Relaxed surfaces of NHf3C2 (P-3m1)

Miller indices refer to the conventional cell with roughly a = 3.2 Å, c = 8.0 Å. A slab's termination, or an adsorbate's site, needn't be the most stable one. Unless it was free, the lattice is the bulk crystal's, which may come from another functional.

A (01-12) slab (10 C, 15 Hf and 5 N atoms), relaxed in r2SCAN:
30
Lattice="3.2575 0 0 0 9.7732 0 0 0 24.2631" pbc="T T F"
C 1.629 4.907 7.494
C 1.629 1.578 7.554
Hf 0 3.265 7.613
Hf 0 6.494 7.624
N 1.629 8.164 7.577
Hf 0 0.015 7.668
C 0 3.231 9.822
C 0 6.543 9.783
N 0 9.769 9.781
Hf 1.629 1.677 9.867
Hf 1.629 4.885 9.867
Hf 1.629 8.098 9.881
N 1.629 1.629 12.132
Hf 0 3.289 12.123
C 1.629 4.854 12.144
Hf 0 6.515 12.132
C 1.629 8.177 12.119
Hf 0 9.741 12.14
C 0 0.026 14.441
Hf 1.629 1.58 14.397
Hf 1.629 4.932 14.382
Hf 1.629 8.145 14.396
N 0 3.261 14.482
C 0 6.487 14.48
Hf 0 3.242 16.595
Hf 0 6.536 16.639
C 1.629 1.68 16.709
N 1.629 4.867 16.686
Hf 0 9.765 16.65
C 1.629 8.124 16.769

A (01-13) slab (24 C, 36 Hf and 12 N atoms), relaxed in r2SCAN:
72
Lattice="6.515 0 0 -1.6288 11.6322 0 0 0 26.6121" pbc="T T F"
N 4.89 11.281 7.627
Hf -0.09 9.928 7.902
Hf 3.35 9.93 7.908
C 1.631 8.396 8.082
C 4.887 8.399 8.169
Hf 0.009 6.821 8.579
Hf 3.251 6.818 8.574
C 4.888 5.196 8.836
C 1.629 5.2 8.857
Hf 0.001 3.705 9.259
Hf 3.259 3.702 9.27
N 1.649 2.114 9.485
N 4.868 2.115 9.501
Hf 0 0.476 9.56
Hf 3.258 0.538 9.809
C 0.005 10.526 10.015
C 3.254 10.527 10.012
Hf 1.629 8.929 10.409
Hf 4.888 8.895 10.457
C 0.002 7.268 10.739
C 3.256 7.271 10.741
Hf 4.888 5.746 11.098
Hf 1.629 5.757 11.092
N -0.003 4.096 11.343
N 3.261 4.109 11.349
Hf 1.606 2.461 11.76
Hf 4.911 2.455 11.759
C 3.257 0.934 11.95
C 0.001 0.936 11.977
Hf -0.015 10.961 12.303
Hf 3.271 10.961 12.313
C 1.632 9.336 12.661
C 4.883 9.34 12.674
Hf 0.002 7.796 12.96
Hf 3.256 7.795 12.964
N 1.631 6.159 13.309
N 4.884 6.157 13.303
Hf 3.259 4.52 13.648
Hf -0.002 4.519 13.652
C 1.632 2.976 13.938
C 4.883 2.979 13.951
Hf 0.015 1.354 14.309
Hf 3.244 1.354 14.299
C -0.001 11.379 14.635
C 3.258 11.382 14.662
Hf 1.604 9.86 14.853
Hf 4.909 9.854 14.852
N 0.003 8.22 15.269
N 3.254 8.206 15.264
Hf 1.627 6.569 15.514
Hf 4.886 6.558 15.52
C -0.002 5.047 15.874
C 3.259 5.044 15.871
Hf 1.627 3.421 16.155
Hf 4.886 3.386 16.203
C -0.005 1.789 16.597
C 3.261 1.788 16.6
Hf 4.886 0.145 16.803
Hf 1.628 0.207 17.052
N 1.647 10.2 17.111
N 4.866 10.201 17.127
Hf 3.256 8.613 17.342
Hf -0.001 8.611 17.353
C 1.627 7.119 17.777
C 4.886 7.115 17.755
Hf -0.009 5.495 18.033
Hf 3.264 5.497 18.038
C 1.628 3.916 18.443
C 4.884 3.919 18.53
Hf 0.09 2.387 18.711
Hf 3.165 2.385 18.704
N 1.625 1.034 18.985
